Relaxed point defects in BaSr3Ti4O12 (Im-3m)

Each is one defect in a periodic cell, named by the atoms that it adds and removes. Nearby atoms may have rearranged, and its site needn't be the most stable one. Unless it was free, the lattice is the bulk crystal's, which may come from another functional.

O in place of one Ba atom (Ba3O49Sr12Ti16, charge -4), loosely relaxed in r2SCAN:
80
Lattice="-7.8583 -7.8583 0 -7.8583 0 -7.8583 0 -7.8583 -7.8583" pbc="T T T"
Ti -14.131 -13.805 -13.859
Ti -9.773 -9.759 -13.782
O -7.853 -5.941 -12.761
Sr -11.786 -15.658 -11.824
O -13.571 -13.86 -11.762
Ba -11.808 -11.834 -11.835
O -9.832 -9.808 -11.829
Sr -7.854 -8.014 -11.671
O -9.806 -11.819 -9.884
O -7.853 -9.889 -9.889
O -13.7 -7.893 -9.894
Ti -9.83 -5.884 -9.911
O -7.855 -5.942 -9.892
Ti -5.881 -5.882 -9.913
Ti -9.792 -13.78 -9.759
O -11.798 -9.858 -9.823
Ti -13.794 -9.76 -9.751
Ti -9.872 -9.838 -9.822
Ti -5.84 -9.839 -9.823
O -9.84 -7.925 -9.822
O -5.87 -7.925 -9.824
O -11.781 -5.951 -9.848
O -3.929 -5.949 -9.844
O -9.772 -3.952 -9.849
O -5.941 -3.95 -9.847
Sr -7.854 -11.674 -7.966
O -9.822 -9.921 -7.897
O -5.887 -9.921 -7.897
Ba -7.858 -7.842 -7.871
O -13.49 -5.859 -7.939
O -9.821 -5.894 -7.888
O -5.893 -5.896 -7.889
O -2.216 -5.857 -7.939
Sr -11.778 -3.981 -7.851
Sr -7.856 -3.954 -7.853
Sr -3.933 -3.979 -7.852
O -9.839 -2.042 -7.885
O -5.872 -2.041 -7.884
Sr -11.814 -7.788 -7.837
Sr -3.891 -7.785 -7.838
O -7.851 -13.917 -7.095
O -11.776 -9.904 -5.975
O -3.931 -9.901 -5.974
Ti -1.573 -5.947 -6.003
O -9.655 -11.875 -5.932
O -6.049 -11.876 -5.935
Ti -9.822 -9.814 -5.882
O -7.855 -9.808 -5.915
Ti -5.888 -9.816 -5.881
O -13.706 -7.89 -5.904
O -9.876 -7.929 -5.941
O -5.838 -7.929 -5.94
O -2.001 -7.889 -5.909
O -7.857 -5.958 -5.895
O -11.733 -5.926 -5.945
Ti -9.868 -5.869 -5.916
Ti -5.843 -5.868 -5.915
O -3.979 -5.926 -5.945
O -9.761 -3.95 -5.93
O -5.949 -3.949 -5.935
O -7.854 -2.028 -5.85
Ti -5.935 -1.902 -5.921
O -9.8 -9.836 -3.971
O -5.912 -9.835 -3.971
Sr -3.923 -7.799 -3.966
O -9.802 -5.971 -3.968
O -5.91 -5.97 -3.968
Sr -7.852 -3.99 -3.957
Ba -3.909 -3.974 -3.978
O -5.875 -1.95 -3.97
Sr -7.853 -11.659 -3.882
Sr -7.854 -7.791 -3.91
O -2.138 -6.001 -3.903
O -7.856 -9.854 -2.024
O -7.856 -5.874 -2.049
O -5.905 -3.961 -2.024
O -3.911 -2 -1.963
O -2.013 -0.035 -2.038
Ti -5.919 -5.921 -1.902
Ti -1.92 -1.901 -1.893

O in place of one Ba atom (Ba3O49Sr12Ti16, charge -3, atomic moments summing to 0.9 μB), loosely relaxed in r2SCAN:
80
Lattice="-7.8583 -7.8583 0 -7.8583 0 -7.8583 0 -7.8583 -7.8583" pbc="T T T"
Ti -13.958 -13.795 -13.835
Ti -9.778 -9.761 -13.783
O -7.854 -5.948 -12.899
Sr -11.782 -15.672 -11.808
O -13.582 -13.846 -11.79
Ba -11.8 -11.808 -11.827
O -9.819 -9.824 -11.836
Sr -7.855 -8.003 -11.693
O -9.812 -11.831 -9.872
O -7.854 -9.895 -9.892
O -13.701 -7.894 -9.894
O -11.778 -5.954 -9.851
O -7.855 -5.951 -9.935
O -3.932 -5.954 -9.852
Ti -9.83 -5.874 -9.901
Ti -5.881 -5.873 -9.902
O -9.777 -3.963 -9.855
O -5.936 -3.962 -9.855
Ti -9.798 -13.772 -9.762
O -11.798 -9.859 -9.828
Ti -13.796 -9.753 -9.753
Ti -9.866 -9.83 -9.819
Ti -5.846 -9.829 -9.819
O -9.837 -7.925 -9.839
O -5.872 -7.925 -9.843
Sr -7.855 -11.682 -7.939
O -9.82 -9.913 -7.9
O -5.89 -9.914 -7.9
Ba -7.854 -7.843 -7.883
O -13.504 -5.866 -7.92
O -9.817 -5.897 -7.896
O -5.893 -5.898 -7.897
O -2.205 -5.868 -7.919
Sr -11.773 -3.954 -7.856
Sr -3.938 -3.954 -7.857
Sr -7.856 -3.926 -7.859
O -9.84 -2.048 -7.89
O -5.871 -2.047 -7.89
Sr -11.807 -7.802 -7.848
Sr -3.902 -7.802 -7.849
O -7.854 -13.97 -6.954
O -11.772 -9.911 -5.974
O -3.935 -9.91 -5.973
Ti -1.75 -5.937 -5.976
O -9.681 -11.882 -5.932
O -6.027 -11.882 -5.933
Ti -9.829 -9.801 -5.879
O -7.854 -9.825 -5.922
Ti -5.88 -9.802 -5.878
O -13.669 -7.898 -5.9
O -9.873 -7.92 -5.942
O -5.837 -7.92 -5.94
O -2.039 -7.898 -5.906
O -7.855 -5.959 -5.905
O -11.753 -5.915 -5.938
Ti -9.854 -5.865 -5.911
Ti -5.856 -5.865 -5.911
O -3.956 -5.917 -5.941
O -9.763 -3.96 -5.934
O -5.946 -3.961 -5.936
O -7.854 -2.026 -5.862
Ti -5.931 -1.903 -5.924
O -9.795 -9.831 -3.977
O -5.918 -9.832 -3.976
O -9.797 -5.963 -3.962
O -5.914 -5.963 -3.962
Ba -3.91 -3.953 -3.97
O -5.888 -1.968 -3.977
Sr -7.856 -11.658 -3.886
Sr -7.854 -7.788 -3.894
Sr -3.925 -7.813 -3.95
O -2.127 -5.989 -3.931
Sr -7.855 -3.98 -3.941
O -7.855 -9.859 -2.026
O -7.856 -5.885 -1.988
O -5.899 -3.972 -2.014
O -3.912 -2.003 -1.97
O -2.012 -0.036 -2.038
Ti -5.914 -5.913 -1.904
Ti -1.917 -1.895 -1.895

O in place of one Sr atom (Ba4O49Sr11Ti16, charge -2), loosely relaxed in r2SCAN:
80
Lattice="-7.8583 -7.8583 0 -7.8583 0 -7.8583 0 -7.8583 -7.8583" pbc="T T T"
O -11.764 -9.899 -13.802
Ti -9.852 -9.797 -13.757
O -7.807 -6.087 -13.784
Ti -13.824 -13.716 -13.719
O -7.834 -9.763 -13.676
Ba -11.803 -11.794 -11.779
Sr -7.862 -11.784 -11.773
O -13.67 -9.755 -11.776
O -9.843 -9.726 -11.765
Sr -11.815 -7.899 -11.772
Sr -7.842 -7.875 -11.774
Sr -3.94 -7.823 -11.758
O -5.836 -5.971 -11.785
O -9.88 -6.32 -11.686
Ti -13.791 -9.874 -9.864
O -7.845 -9.842 -9.861
Ti -9.801 -5.928 -9.87
Ti -5.937 -5.861 -9.864
Ti -9.841 -13.782 -9.788
O -9.802 -11.782 -9.838
O -5.883 -11.784 -9.792
O -11.787 -9.813 -9.763
Ti -9.834 -9.819 -9.786
Ti -5.872 -9.803 -9.812
O -13.738 -7.864 -9.831
O -5.871 -7.855 -9.824
O -1.958 -7.853 -9.794
O -7.844 -5.919 -9.793
O -3.922 -5.917 -9.792
O -3.924 -9.794 -9.749
O -11.782 -5.916 -9.746
O -5.848 -3.935 -9.746
O -9.847 -7.879 -9.64
O -9.807 -13.748 -7.873
Sr -7.802 -11.788 -7.927
Sr -3.93 -7.864 -7.866
Sr -11.819 -7.842 -7.866
Ba -7.83 -7.847 -7.852
O -13.744 -5.886 -7.857
Sr -7.87 -3.931 -7.892
Sr -3.948 -3.929 -7.869
O -9.782 -2.053 -7.852
O -5.903 -1.995 -7.851
Ba -7.858 -0.029 -7.869
O -9.786 -9.87 -7.842
O -5.91 -9.842 -7.841
O -5.856 -5.869 -7.846
O -9.772 -5.779 -7.829
O -9.649 -11.69 -6.219
O -5.93 -11.79 -5.959
O -2.049 -7.882 -5.962
O -9.92 -7.839 -5.973
O -11.757 -9.898 -5.946
Ti -5.966 -9.861 -5.854
Ti -9.823 -9.689 -5.871
O -13.616 -7.875 -5.889
O -5.734 -7.848 -5.889
Ti -5.908 -5.904 -5.897
O -11.756 -5.826 -5.937
Ti -9.855 -5.83 -5.906
O -3.851 -5.778 -5.903
O -5.956 -3.934 -5.89
Ti -5.897 -1.943 -5.906
O -7.839 -9.654 -5.834
O -7.815 -5.965 -5.83
Ti -1.944 -5.913 -5.833
O -9.696 -3.924 -5.813
O -1.533 -4.334 -4.856
O -9.912 -9.651 -3.931
Sr -7.862 -7.857 -3.894
O -9.817 -5.972 -3.936
O -5.853 -5.92 -3.919
Ba -3.951 -3.924 -3.905
O -5.853 -1.938 -3.914
O -7.851 -9.811 -1.969
O -7.838 -5.864 -2.001
Ti -5.88 -5.916 -1.951
O -2.009 -3.932 -1.972
Ti -1.924 -2.042 -2.018
Sr -3.929 -3.929 -0.01

O in place of one Sr atom (Ba4O49Sr11Ti16, charge -4), loosely relaxed in r2SCAN:
80
Lattice="-7.8583 -7.8583 0 -7.8583 0 -7.8583 0 -7.8583 -7.8583" pbc="T T T"
O -15.597 -13.795 -13.909
O -9.863 -8.005 -13.764
Ti -13.704 -13.698 -13.698
Ti -9.844 -9.781 -13.74
Ba -11.818 -11.781 -11.786
Sr -7.866 -11.79 -11.786
O -9.867 -9.846 -11.807
Sr -7.872 -7.936 -11.777
Sr -3.935 -7.843 -11.761
O -5.874 -6.018 -11.819
O -9.85 -6.093 -11.686
O -9.837 -11.814 -9.893
O -7.889 -9.895 -9.909
O -5.944 -7.91 -9.904
O -3.977 -5.977 -9.903
Ti -9.848 -13.736 -9.782
Ti -13.795 -9.822 -9.83
O -11.822 -9.83 -9.789
Ti -9.861 -9.803 -9.802
Ti -5.873 -9.786 -9.79
O -3.973 -9.831 -9.814
O -9.855 -7.916 -9.82
Ti -9.787 -5.833 -9.776
Ti -5.937 -5.826 -9.836
O -7.885 -5.947 -9.737
O -5.851 -3.96 -9.733
O -9.915 -13.731 -8.008
Sr -7.874 -11.786 -7.929
O -9.826 -9.88 -7.908
O -5.95 -9.875 -7.905
Sr -11.793 -7.857 -7.858
Ba -7.86 -7.867 -7.875
O -5.865 -5.952 -7.911
O -13.685 -5.946 -7.912
O -9.946 -5.935 -7.888
Sr -7.852 -3.905 -7.86
O -9.836 -2.035 -7.907
O -5.957 -1.98 -7.895
Sr -3.926 -11.749 -7.848
Ba -0.075 -7.811 -7.818
Sr -3.881 -3.994 -7.785
Sr -3.845 -7.744 -7.748
O -5.818 -11.819 -6.037
O -9.925 -11.687 -6.025
O -11.838 -9.826 -5.992
O -7.884 -9.785 -5.952
O -3.976 -9.846 -5.993
O -9.893 -7.889 -5.968
O -7.924 -5.908 -5.971
O -9.877 -3.998 -5.953
O -5.958 -3.957 -5.977
O -5.927 -7.911 -5.902
O -11.808 -5.982 -5.914
Ti -9.808 -5.876 -5.879
Ti -5.862 -5.892 -5.893
O -4.077 -5.94 -5.882
O -7.888 -2.058 -5.887
Ti -5.885 -1.938 -5.903
O -5.916 -0.05 -5.898
Ti -9.779 -9.776 -5.836
Ti -5.928 -9.837 -5.831
Ti -1.044 -4.98 -4.983
O -5.832 -9.769 -3.956
Sr -3.869 -7.789 -4.003
O -9.816 -5.991 -3.999
O -6.02 -5.923 -3.96
O -0.105 -4.018 -4.022
Ba -3.983 -3.949 -3.953
O -5.921 -2.013 -3.972
O -2.097 -1.865 -3.961
Sr -7.848 -7.861 -3.903
O -5.931 -7.9 -2.023
O -3.973 -5.984 -2.04
O -7.881 -5.912 -2.001
O -5.931 -3.977 -1.97
Ti -1.926 -1.974 -1.98
O -0.033 -1.948 -1.965
O -2.006 -0.052 -1.996
Ti -5.883 -5.899 -1.939
O -2.095 -3.964 -1.898

O in place of one Sr atom (Ba4O49Sr11Ti16, charge -1, atomic moments summing to 0.9 μB), loosely relaxed in r2SCAN:
80
Lattice="-7.8583 -7.8583 0 -7.8583 0 -7.8583 0 -7.8583 -7.8583" pbc="T T T"
Ti -13.797 -13.761 -13.76
O -11.754 -13.647 -13.809
O -11.759 -9.892 -13.778
Ti -9.861 -9.857 -13.794
O -7.83 -9.726 -13.667
O -7.8 -6.157 -13.732
Ba -11.814 -11.798 -11.785
O -5.857 -9.779 -11.76
Sr -11.837 -7.93 -11.793
Sr -7.844 -7.897 -11.766
Sr -3.962 -7.849 -11.762
O -5.799 -5.976 -11.775
O -9.835 -9.695 -11.749
O -9.971 -6.231 -11.702
Ti -13.802 -9.896 -9.888
Ti -9.828 -5.949 -9.864
Ti -5.956 -5.887 -9.899
Ti -9.849 -13.802 -9.83
O -9.793 -11.762 -9.845
O -5.894 -11.767 -9.8
O -11.791 -9.797 -9.755
Ti -9.845 -9.846 -9.833
O -7.846 -9.826 -9.846
Ti -5.878 -9.828 -9.837
O -13.727 -7.85 -9.821
O -5.856 -7.837 -9.802
O -1.98 -7.835 -9.756
O -7.853 -5.922 -9.823
O -3.918 -9.781 -9.749
O -11.784 -5.894 -9.688
O -3.912 -5.894 -9.725
O -5.861 -3.926 -9.748
O -9.856 -7.862 -9.642
Sr -7.821 -11.797 -7.97
Sr -11.846 -7.862 -7.898
Ba -7.836 -7.851 -7.87
Sr -3.964 -7.895 -7.891
Sr -7.862 -3.944 -7.929
Sr -3.972 -3.95 -7.911
O -5.918 -13.727 -7.84
O -9.744 -13.647 -7.815
O -9.797 -9.926 -7.807
O -5.894 -9.834 -7.834
O -9.747 -5.755 -7.812
O -5.902 -5.843 -7.83
O -9.793 -2.059 -7.83
O -5.898 -1.997 -7.841
O -5.95 -11.788 -5.953
O -9.655 -11.692 -5.951
O -2.071 -7.864 -5.972
O -9.935 -7.795 -5.962
Ti -5.988 -9.897 -5.884
Ti -9.851 -9.62 -5.915
O -7.851 -9.648 -5.852
O -13.567 -7.871 -5.896
O -5.745 -7.829 -5.884
Ti -1.954 -6.02 -5.881
Ti -5.905 -5.921 -5.922
Ti -9.851 -5.823 -5.93
O -3.86 -5.753 -5.934
O -5.968 -3.914 -5.864
O -3.878 -2.068 -5.935
Ti -5.919 -1.98 -5.926
O -7.828 -5.958 -5.785
O -9.684 -3.907 -5.781
O -1.122 -4.341 -4.886
O -9.897 -9.654 -3.927
O -5.832 -9.744 -3.916
Sr -7.847 -7.868 -3.905
O -9.842 -5.96 -3.904
O -5.831 -5.914 -3.9
Sr -7.847 -3.943 -3.935
Ba -3.944 -3.934 -3.921
O -7.857 -9.798 -1.954
Ti -5.89 -5.937 -1.983
O -7.836 -5.846 -2.011
O -2.008 -3.924 -1.965
Ti -1.929 -2.057 -2.044
Sr -3.963 -3.939 -0.042
Ba 0 -0.038 -0.038

O in place of one Sr atom (Ba4O49Sr11Ti16, charge -3, atomic moments summing to 0.8 μB), loosely relaxed in r2SCAN:
80
Lattice="-7.8583 -7.8583 0 -7.8583 0 -7.8583 0 -7.8583 -7.8583" pbc="T T T"
O -13.543 -11.835 -13.878
Ti -9.862 -9.791 -13.751
Ti -13.664 -13.719 -13.724
O -9.761 -8.018 -13.695
O -6.019 -7.909 -13.743
Ba -11.83 -11.792 -11.772
Sr -7.875 -11.802 -11.774
O -9.882 -9.904 -11.801
O -13.623 -9.736 -11.796
Sr -7.891 -7.94 -11.775
O -5.984 -5.997 -11.831
Sr -3.972 -7.869 -11.747
O -9.701 -5.98 -11.736
O -11.84 -13.817 -9.985
O -9.816 -11.816 -9.853
O -7.886 -9.885 -9.92
O -9.865 -7.908 -9.889
O -5.929 -7.907 -9.905
Ti -9.875 -13.753 -9.786
O -7.871 -13.78 -9.792
O -5.94 -11.838 -9.816
O -3.977 -9.853 -9.786
Ti -13.8 -9.823 -9.829
Ti -9.868 -9.822 -9.816
Ti -5.888 -9.793 -9.789
Ti -9.838 -5.851 -9.753
Ti -5.953 -5.84 -9.841
O -11.805 -9.856 -9.739
O -7.89 -5.927 -9.71
O -9.907 -3.963 -9.744
O -5.873 -3.954 -9.725
Sr -7.882 -11.767 -7.97
O -2.137 -5.911 -8.015
Sr -3.939 -11.728 -7.878
O -9.801 -9.87 -7.88
O -5.974 -9.877 -7.889
Sr -11.829 -7.885 -7.889
Ba -7.875 -7.885 -7.874
O -13.608 -5.957 -7.907
O -10.019 -5.987 -7.895
O -5.815 -5.976 -7.92
Sr -7.858 -3.897 -7.882
O -5.958 -1.969 -7.884
Sr -3.854 -7.766 -7.763
Ba -0.105 -7.793 -7.807
Sr -3.904 -4.01 -7.794
O -7.753 -13.624 -6.126
O -7.933 -5.796 -6.068
O -11.816 -9.751 -6.001
O -3.976 -9.749 -6.001
O -9.979 -4.007 -6
O -5.872 -3.962 -5.995
O -2.126 -3.895 -5.974
O -7.886 -10.022 -5.874
Ti -9.869 -9.758 -5.856
O -9.734 -7.906 -5.899
O -6.083 -7.933 -5.888
Ti -9.799 -5.862 -5.876
Ti -5.884 -5.917 -5.901
O -7.883 -2.156 -5.873
Ti -5.942 -1.96 -5.906
Ti -5.923 -9.848 -5.822
O -11.796 -6.127 -5.829
O -4.111 -6.079 -5.836
Ti -0.946 -4.845 -4.969
O -7.768 -11.569 -4.041
Sr -3.848 -7.799 -4.01
O -9.718 -5.933 -4.004
O -6.095 -5.916 -3.961
Ba -3.998 -3.969 -3.963
O -5.899 -2.014 -3.972
O -2.128 -1.906 -3.951
Sr -7.866 -7.89 -3.895
O -3.95 -5.962 -2.128
O -7.885 -9.754 -1.962
O -5.885 -7.891 -2.007
Ti -5.914 -5.917 -1.955
Ti -1.939 -1.968 -1.987
O -2.03 -0.045 -2.043
O -1.974 -2.006 -0.042

O in place of one Ti atom (Ba4O49Sr12Ti15, charge -2), loosely relaxed in r2SCAN:
80
Lattice="-7.8583 -7.8583 0 -7.8583 0 -7.8583 0 -7.8583 -7.8583" pbc="T T T"
Sr -11.839 -11.891 -15.655
Ba -15.602 -15.648 -15.622
Ti -9.839 -9.829 -13.712
O -9.597 -7.824 -13.682
O -14.626 -14.081 -13.107
O -14.067 -13.478 -11.908
Ba -11.88 -11.838 -11.883
O -9.757 -9.863 -11.8
O -9.765 -5.901 -11.775
Sr -7.891 -11.792 -11.737
Sr -7.922 -7.958 -11.686
Sr -11.823 -7.877 -11.741
O -5.922 -7.846 -10.071
O -11.812 -13.824 -9.978
O -11.79 -9.853 -9.865
O -3.92 -9.769 -9.865
O -9.838 -7.901 -9.884
Ti -9.804 -13.717 -9.804
O -7.867 -13.74 -9.809
O -9.834 -11.817 -9.789
O -7.857 -9.874 -9.824
Ti -13.757 -9.793 -9.794
Ti -9.862 -9.813 -9.771
Ti -5.89 -9.803 -9.806
Ti -9.823 -5.869 -9.785
O -5.929 -3.983 -9.826
O -9.815 -3.939 -9.764
O -7.861 -1.987 -9.818
O -5.877 -11.768 -9.736
O -7.88 -5.908 -9.747
Ti -5.909 -5.895 -9.743
O -13.671 -5.945 -7.987
O -13.716 -9.898 -7.922
O -9.856 -9.84 -7.881
O -1.998 -9.77 -7.867
O -5.819 -9.645 -7.931
O -5.765 -6.007 -7.926
O -9.91 -5.943 -7.881
O -2.022 -5.944 -7.865
Sr -11.772 -11.764 -7.848
Sr -7.735 -11.793 -7.788
Ba -7.878 -7.858 -7.832
Sr -3.917 -7.862 -7.84
Sr -7.883 -3.905 -7.842
Sr -11.881 -7.776 -7.718
O -5.702 -11.565 -6.132
O -5.738 -4.019 -6.062
O -7.824 -5.767 -6.01
O -2 -3.974 -5.966
O -9.882 -3.904 -5.983
O -11.711 -9.877 -5.919
O -7.853 -9.916 -5.941
Ti -9.839 -9.828 -5.857
Ti -5.919 -9.83 -5.867
O -3.858 -9.587 -5.873
Ti -9.876 -5.899 -5.861
O -7.84 -2.117 -5.938
Ti -5.917 -2.024 -5.854
O -5.714 -0.273 -5.902
O -7.859 -13.279 -5.785
O -9.737 -7.893 -5.845
O -5.953 -7.807 -5.84
O -3.897 -6.056 -5.842
O -11.643 -6.014 -5.831
Ti -5.967 -5.897 -5.829
Ti -2.056 -5.905 -5.824
Sr -11.842 -7.84 -4.013
O -5.988 -5.841 -3.965
O -9.76 -9.852 -3.935
O -5.948 -9.847 -3.938
Sr -7.859 -7.849 -3.897
O -9.673 -5.875 -3.934
Ba -3.932 -3.924 -3.907
O -5.959 -2.12 -3.94
Sr -0.063 -3.821 -3.846
O -5.883 -7.887 -2.061
O -3.917 -5.953 -2.053
O -9.812 -7.862 -2.025
Ti -5.876 -5.865 -1.894
Ti -1.984 -1.896 -1.912

O in place of one Ti atom (Ba4O49Sr12Ti15, charge -4), loosely relaxed in r2SCAN:
80
Lattice="-7.8583 -7.8583 0 -7.8583 0 -7.8583 0 -7.8583 -7.8583" pbc="T T T"
Sr -11.836 -11.915 -15.611
Ti -9.849 -9.814 -13.733
O -9.809 -7.925 -13.663
O -11.755 -9.725 -13.65
O -7.863 -6.358 -13.647
Sr -11.911 -15.593 -11.88
Ba -11.848 -11.876 -11.881
O -9.687 -9.935 -11.79
O -6.017 -9.942 -11.767
Sr -7.785 -7.874 -11.754
O -9.729 -5.817 -11.775
O -5.933 -5.869 -11.611
Sr -7.769 -3.928 -11.586
O -11.771 -9.791 -9.961
O -9.744 -7.883 -9.963
O -7.834 -13.684 -9.858
O -5.924 -7.894 -9.9
O -11.739 -6.009 -9.888
Ti -9.806 -13.723 -9.816
Ti -13.706 -9.807 -9.8
Ti -9.817 -9.79 -9.815
Ti -5.838 -9.809 -9.807
O -3.868 -5.985 -9.787
Ti -9.828 -5.882 -9.803
Ti -5.897 -5.9 -9.834
O -9.839 -11.805 -9.723
O -7.845 -9.905 -9.74
O -7.853 -5.832 -9.726
O -9.857 -3.951 -9.716
O -5.84 -3.934 -9.712
O -7.837 -2.065 -9.711
Sr -7.721 -11.776 -7.96
O -13.577 -9.786 -7.885
O -2.076 -9.776 -7.874
O -9.963 -9.716 -7.888
O -5.743 -9.729 -7.9
Ba -15.629 -7.879 -7.856
O -9.856 -5.995 -7.882
Sr -3.953 -3.943 -7.878
Ba -7.836 -7.868 -7.832
Sr -3.912 -7.847 -7.798
O -5.783 -5.985 -7.827
O -1.908 -5.962 -7.844
Sr -7.851 -3.947 -7.808
Sr -11.898 -7.769 -7.69
O -5.729 -11.638 -6.042
O -7.867 -9.957 -6.029
O -5.748 -3.967 -6.004
O -9.849 -3.946 -6.001
O -2.286 -3.856 -6.043
O -7.844 -2.115 -5.994
O -8.059 -12.825 -5.857
Ti -9.845 -9.867 -5.884
Ti -5.927 -9.9 -5.881
O -11.616 -6.015 -5.879
O -3.874 -6.038 -5.864
Ti -9.832 -5.929 -5.878
Ti -5.863 -5.906 -5.892
Ti -1.918 -5.864 -5.877
O -7.794 -5.79 -5.925
Ti -5.904 -1.943 -5.854
O -11.748 -9.657 -5.754
O -9.666 -7.875 -5.776
O -5.936 -7.852 -5.799
O -5.912 -0.178 -5.801
Sr -3.932 -7.845 -3.957
O -5.9 -5.85 -3.959
Sr -7.849 -3.953 -3.96
O -9.639 -9.935 -3.92
O -6.021 -9.901 -3.918
Sr -7.829 -7.848 -3.939
O -9.735 -5.838 -3.904
Ba -3.922 -3.936 -3.932
O -5.918 -7.897 -2.09
O -3.902 -1.866 -2.098
O -9.729 -7.878 -2.046
Ti -1.951 -1.924 -1.952
Ti -5.871 -5.886 -1.941
O -5.802 -3.92 -1.893
O -5.829 -5.947 -0.164

O in place of one Ti atom (Ba4O49Sr12Ti15, charge -1, atomic moments summing to 0.9 μB), loosely relaxed in r2SCAN:
80
Lattice="-7.8583 -7.8583 0 -7.8583 0 -7.8583 0 -7.8583 -7.8583" pbc="T T T"
Ba -15.617 -15.67 -15.633
Sr -11.849 -11.891 -15.638
Ti -9.836 -9.824 -13.721
O -9.594 -7.818 -13.68
O -6.891 -6.246 -13.065
O -14.032 -13.508 -12.085
Ba -11.842 -11.809 -11.873
O -9.775 -9.878 -11.795
O -9.725 -5.891 -11.802
Sr -7.886 -11.798 -11.739
Sr -11.831 -7.884 -11.737
Sr -7.967 -8.054 -11.647
O -5.928 -7.841 -10.066
O -11.824 -13.83 -10
O -11.792 -9.847 -9.852
O -3.92 -9.763 -9.865
O -9.829 -7.904 -9.88
O -11.759 -5.958 -9.911
O -5.923 -4.004 -9.877
Ti -9.808 -13.726 -9.803
O -7.869 -13.724 -9.801
O -9.848 -11.821 -9.786
O -7.862 -9.892 -9.821
Ti -13.758 -9.797 -9.794
Ti -9.873 -9.823 -9.763
Ti -5.883 -9.804 -9.809
Ti -9.829 -5.871 -9.792
O -7.837 -5.916 -9.842
O -9.802 -3.939 -9.781
O -7.862 -1.984 -9.811
O -5.866 -11.772 -9.739
Ti -5.893 -5.9 -9.691
O -13.718 -9.91 -7.919
O -9.851 -9.841 -7.876
O -1.994 -9.777 -7.867
O -5.828 -9.651 -7.931
O -5.76 -5.988 -7.911
O -9.859 -5.925 -7.897
O -2.027 -5.946 -7.86
Sr -11.774 -11.744 -7.835
Sr -7.756 -11.737 -7.836
Ba -7.882 -7.866 -7.838
Sr -3.916 -7.881 -7.829
Sr -7.886 -3.89 -7.824
Sr -11.88 -7.764 -7.705
O -5.727 -11.575 -6.104
O -9.83 -11.843 -5.962
O -7.819 -5.788 -5.999
O -5.753 -4.015 -6.038
O -9.862 -3.902 -5.975
O -11.714 -9.894 -5.91
O -7.852 -9.897 -5.932
Ti -9.833 -9.823 -5.86
Ti -5.918 -9.825 -5.869
O -3.859 -9.604 -5.876
O -9.751 -7.893 -5.851
O -5.938 -7.81 -5.854
Ti -9.868 -5.895 -5.859
O -7.839 -2.097 -5.918
Ti -5.915 -2.011 -5.853
O -5.72 -0.249 -5.9
O -7.8 -13.249 -5.803
O -11.636 -5.978 -5.841
O -3.9 -6.038 -5.838
Ti -5.972 -5.897 -5.807
Ti -2.096 -5.91 -5.839
Sr -11.822 -7.848 -4.007
O -5.981 -5.854 -3.955
O -9.772 -9.846 -3.934
O -5.94 -9.837 -3.94
Sr -7.864 -7.849 -3.89
O -9.68 -5.876 -3.933
Ba -3.937 -3.929 -3.894
O -5.954 -2.11 -3.938
Sr -0.077 -3.777 -3.812
O -9.806 -7.864 -2.013
O -5.888 -7.892 -2.045
Ti -5.884 -5.866 -1.887
Ti -1.987 -1.902 -1.909
O -5.825 -5.941 -0.123

O in place of one Ti atom (Ba4O49Sr12Ti15, charge -3, atomic moments summing to 0.9 μB), loosely relaxed in r2SCAN:
80
Lattice="-7.8583 -7.8583 0 -7.8583 0 -7.8583 0 -7.8583 -7.8583" pbc="T T T"
Sr -11.869 -11.915 -15.621
Ti -9.844 -9.823 -13.712
O -9.74 -7.887 -13.672
O -7.749 -6.349 -13.625
Sr -11.933 -15.596 -11.878
Ba -11.876 -11.88 -11.866
O -9.707 -9.921 -11.808
O -9.684 -5.823 -11.807
Sr -7.791 -7.881 -11.724
O -5.924 -5.878 -11.606
Sr -7.806 -3.904 -11.567
O -9.762 -7.882 -9.958
O -11.773 -9.807 -9.946
O -5.903 -7.89 -9.872
O -11.743 -5.983 -9.91
Ti -9.819 -13.732 -9.818
O -5.844 -11.78 -9.778
O -7.847 -9.884 -9.785
Ti -13.727 -9.813 -9.795
Ti -9.843 -9.795 -9.799
Ti -5.861 -9.812 -9.806
O -3.867 -5.965 -9.766
Ti -9.837 -5.887 -9.799
Ti -5.903 -5.894 -9.828
O -9.818 -11.807 -9.746
O -7.857 -5.849 -9.721
O -9.833 -3.951 -9.739
O -5.865 -3.931 -9.71
O -7.843 -2.041 -9.74
Sr -7.79 -11.734 -7.983
O -13.613 -9.807 -7.887
O -9.915 -9.762 -7.896
O -2.05 -9.78 -7.88
O -5.781 -9.741 -7.902
Ba -15.63 -7.867 -7.855
O -9.868 -5.987 -7.882
Sr -3.953 -3.914 -7.863
O -9.733 -13.803 -7.829
Ba -7.846 -7.865 -7.833
Sr -3.947 -7.866 -7.829
O -5.772 -5.973 -7.816
Sr -7.862 -3.935 -7.819
Sr -11.922 -7.765 -7.689
O -5.688 -11.625 -6.034
O -7.859 -9.954 -6.011
O -5.747 -3.977 -5.996
O -9.867 -3.94 -5.999
O -2.134 -3.931 -6.013
O -7.843 -2.124 -5.987
O -7.753 -12.867 -5.863
Ti -5.928 -9.873 -5.88
O -11.636 -6.03 -5.881
O -3.861 -6.048 -5.86
Ti -9.867 -5.904 -5.875
Ti -5.941 -5.899 -5.891
Ti -2.047 -5.888 -5.878
O -7.819 -5.784 -5.932
Ti -5.91 -1.953 -5.857
Ti -9.823 -9.826 -5.844
O -11.733 -9.744 -5.815
O -3.884 -9.679 -5.822
O -9.681 -7.888 -5.797
O -5.939 -7.843 -5.813
O -5.882 -0.174 -5.818
O -5.902 -5.861 -3.969
O -9.664 -9.919 -3.935
O -6.006 -9.872 -3.927
Sr -3.971 -7.863 -3.927
Sr -7.842 -7.844 -3.915
O -9.741 -5.857 -3.914
Sr -7.866 -3.938 -3.929
Ba -3.923 -3.928 -3.92
O -5.992 -2.072 -3.922
O -5.905 -7.893 -2.081
O -3.906 -1.892 -2.079
O -9.751 -7.878 -2.039
O -7.841 -5.853 -2.015
Ti -5.89 -5.886 -1.935
Ti -1.974 -1.931 -1.921
O -5.821 -5.946 -0.159
